Relaxed surfaces of Ca3Ti2O7 (Cmc21)

Miller indices refer to the conventional cell with roughly a = 19.4 Å, b = 5.4 Å, c = 5.4 Å. A slab's termination, or an adsorbate's site, needn't be the most stable one. Unless it was free, the lattice is the bulk crystal's, which may come from another functional.

A (100) slab (6 Ca, 14 O and 4 Ti atoms), relaxed in r2SCAN:
24
Lattice="5.4058 0 0 0 5.4508 0 0 0 22.6803" pbc="T T F"
O 4.413 0.164 7.536
O 0.993 2.89 7.536
Ca 1.249 0.579 7.745
Ca 4.157 3.305 7.745
O 2.958 1.917 9.148
O 2.448 4.642 9.148
Ti 4.051 0.369 9.391
Ti 1.355 3.095 9.391
O 0.245 1.399 9.698
O 5.16 4.124 9.698
Ca 1.334 0.094 11.34
O 3.668 0.397 11.34
Ca 4.071 2.819 11.34
O 1.738 3.122 11.34
O 0.245 1.399 12.983
O 5.16 4.124 12.983
Ti 4.051 0.369 13.289
Ti 1.355 3.095 13.289
O 2.958 1.917 13.532
O 2.448 4.642 13.532
Ca 1.249 0.579 14.935
Ca 4.157 3.305 14.935
O 4.413 0.164 15.145
O 0.993 2.89 15.145

A (100) slab with H added as an adsorbate (6 Ca, 1 H, 14 O and 4 Ti atoms, net moment 0.6 μB), relaxed in r2SCAN with the first 14 atoms held:
25
Lattice="5.4058 0 0 0 5.4508 0 0 0 22.6803" pbc="T T F"
O 4.413 0.164 6.286
O 0.993 2.89 6.286
Ca 1.249 0.579 6.495
Ca 4.157 3.305 6.495
O 2.958 1.917 7.898
O 2.448 4.642 7.898
Ti 4.051 0.369 8.141
Ti 1.355 3.095 8.141
O 0.245 1.399 8.448
O 5.16 4.124 8.448
Ca 1.334 0.094 10.09
O 3.668 0.397 10.09
Ca 4.071 2.819 10.09
O 1.738 3.122 10.09
O 0.221 1.409 11.748
O 5.185 4.181 11.791
Ti 4.038 0.311 11.894
Ti 1.377 3.044 12.059
O 2.963 1.853 12.334
O 2.519 4.612 12.327
Ca 1.323 0.562 13.704
Ca 4.169 3.242 13.717
O 0.988 2.857 13.881
O 4.49 0.11 14.103
H 4.081 0.479 14.903

A (100) slab with H added as an adsorbate (6 Ca, 1 H, 14 O and 4 Ti atoms, net moment 0.3 μB), relaxed in r2SCAN with the first 14 atoms held:
25
Lattice="5.4058 0 0 0 5.4508 0 0 0 22.6803" pbc="T T F"
O 4.413 0.164 6.286
O 0.993 2.89 6.286
Ca 1.249 0.579 6.495
Ca 4.157 3.305 6.495
O 2.958 1.917 7.898
O 2.448 4.642 7.898
Ti 4.051 0.369 8.141
Ti 1.355 3.095 8.141
O 0.245 1.399 8.448
O 5.16 4.124 8.448
Ca 1.334 0.094 10.09
O 3.668 0.397 10.09
Ca 4.071 2.819 10.09
O 1.738 3.122 10.09
O 0.217 1.424 11.752
O 5.205 4.206 11.817
Ti 4.032 0.314 11.884
Ti 1.388 3.04 12.065
O 2.962 1.846 12.342
O 2.543 4.601 12.34
Ca 1.306 0.546 13.655
Ca 4.181 3.246 13.685
O 0.997 2.846 13.904
O 4.479 0.111 14.184
H 4.167 0.454 15.029

A (100) slab with S added as an adsorbate (6 Ca, 14 O, 1 S and 4 Ti atoms), relaxed in r2SCAN with the first 14 atoms held:
25
Lattice="5.4058 0 0 0 5.4508 0 0 0 22.6803" pbc="T T F"
O 4.413 0.164 6.286
O 0.993 2.89 6.286
Ca 1.249 0.579 6.495
Ca 4.157 3.305 6.495
O 2.958 1.917 7.898
O 2.448 4.642 7.898
Ti 4.051 0.369 8.141
Ti 1.355 3.095 8.141
O 0.245 1.399 8.448
O 5.16 4.124 8.448
Ca 1.334 0.094 10.09
O 3.668 0.397 10.09
Ca 4.071 2.819 10.09
O 1.738 3.122 10.09
O 0.235 1.427 11.719
O 5.161 4.118 11.701
Ti 1.342 3.054 11.933
Ti 4.075 0.351 12.09
O 2.909 1.893 12.337
O 2.42 4.588 12.337
Ca 4.025 3.329 13.828
O 4.467 0.159 13.857
Ca 1.336 0.518 13.896
O 0.835 2.81 13.918
S 1.649 3.35 15.335
